Relaxed surfaces of CuPtAsS2 (Cmc21)

Miller indices refer to the conventional cell with roughly a = 3.8 Å, b = 15.9 Å, c = 5.9 Å. A slab's termination, or an adsorbate's site, needn't be the most stable one. Unless it was free, the lattice is the bulk crystal's, which may come from another functional.

A (010) slab (4 As, 4 Cu, 4 Pt and 8 S atoms), relaxed in r2SCAN:
20
Lattice="3.7675 0 0 0 5.8709 0 0 0 28.4133" pbc="T T F"
S 0 0.514 7.544
Cu 0 2.685 7.529
S 1.884 3.646 8.13
Pt 1.884 5.852 9.079
As 1.884 2.272 9.986
As 0 5.224 10.519
Pt 0 2.936 11.42
S 0 0.705 12.352
S 1.884 3.591 12.907
Cu 1.884 5.794 13.392
Cu 1.884 2.859 15.021
S 1.884 0.655 15.506
S 0 3.64 16.061
Pt 0 0 16.994
As 0 2.289 17.894
As 1.884 5.208 18.428
Pt 1.884 2.917 19.334
S 1.884 0.71 20.284
S 0 3.449 20.87
Cu 0 5.62 20.885

A (130) slab (8 As, 8 Cu, 8 Pt and 16 S atoms), relaxed in r2SCAN:
40
Lattice="5.8709 0 0 0 9.7232 0 0 0 24.9286" pbc="T T F"
S 3.483 8.51 7.089
As 5.131 5.522 7.191
S 3.639 2.606 7.448
Pt 2.935 6.377 7.894
Cu 5.418 9.055 7.897
Pt 5.812 3.365 8.055
S 0.617 7.069 8.2
Cu 2.954 0.565 8.298
As 2.257 4.095 8.441
S 0.716 1.032 8.609
S 3.578 6.457 10.22
As 5.194 3.454 10.381
Cu 5.802 6.868 10.399
S 3.645 0.417 10.494
Pt 2.906 4.188 10.877
Pt 0.009 1.182 11.017
S 0.687 4.981 11.394
Cu 2.861 8.186 11.429
As 2.289 1.919 11.541
S 0.646 8.593 11.625
S 3.581 4.284 13.303
As 5.224 1.235 13.387
Cu 5.797 4.692 13.5
S 3.622 7.897 13.535
Pt 2.944 1.972 13.912
Pt 5.841 8.689 14.052
S 0.709 2.737 14.434
Cu 2.867 6.009 14.53
As 2.259 9.423 14.547
S 0.642 6.42 14.709
S 3.651 2.122 16.32
As 5.192 8.782 16.487
Cu 0.019 2.589 16.631
S 3.553 5.809 16.728
Pt 2.877 9.513 16.874
Cu 2.482 3.822 17.032
Pt 0 6.5 17.035
S 0.704 0.548 17.481
As 2.196 7.355 17.737
S 0.548 4.367 17.839

A (150) slab (10 As, 10 Cu, 10 Pt and 20 S atoms), relaxed in r2SCAN:
50
Lattice="5.8709 0 0 0 12.3011 0 0 0 25.9255" pbc="T T F"
S 3.643 8.461 7.125
As 5.149 11.32 7.65
S 0.537 6.58 7.868
Cu 2.722 6.61 7.886
Pt 5.804 9.008 7.944
S 3.5 1.939 8.244
As 2.251 9.629 8.495
Pt 2.953 11.976 8.543
S 0.635 0.26 9.019
Cu 5.452 2.254 9.143
S 3.655 5.499 9.543
Cu 2.919 3.309 9.883
Pt 5.866 6.137 10.245
As 5.193 8.494 10.208
S 0.709 3.719 10.293
S 3.584 11.438 10.789
As 2.288 6.7 10.943
Pt 2.908 9.074 10.867
Cu 5.812 11.79 11.076
S 0.686 9.709 11.575
S 3.643 2.632 11.961
Cu 2.855 0.508 12.382
As 5.228 5.604 12.557
S 0.643 0.859 12.696
Pt 0.013 3.243 12.663
S 3.579 8.558 13.23
Pt 2.948 6.173 13.262
As 2.293 3.813 13.369
Cu 5.79 8.909 13.544
S 0.707 6.785 13.965
S 3.621 12.008 14.351
Cu 2.877 9.928 14.849
As 5.223 2.717 14.982
Pt 5.844 0.342 15.059
S 0.649 10.28 15.137
S 3.644 5.697 15.632
As 2.257 0.923 15.718
Pt 2.93 3.279 15.68
Cu 5.855 6.107 16.042
S 0.72 3.917 16.383
Cu 2.517 7.162 16.782
S 3.571 9.156 16.907
Pt 0.017 9.742 17.383
As 5.187 12.088 17.43
S 0.565 7.478 17.681
Pt 2.868 0.408 17.982
Cu 5.658 2.807 18.04
S 3.473 2.836 18.058
As 2.213 10.398 18.275
S 0.707 0.955 18.801
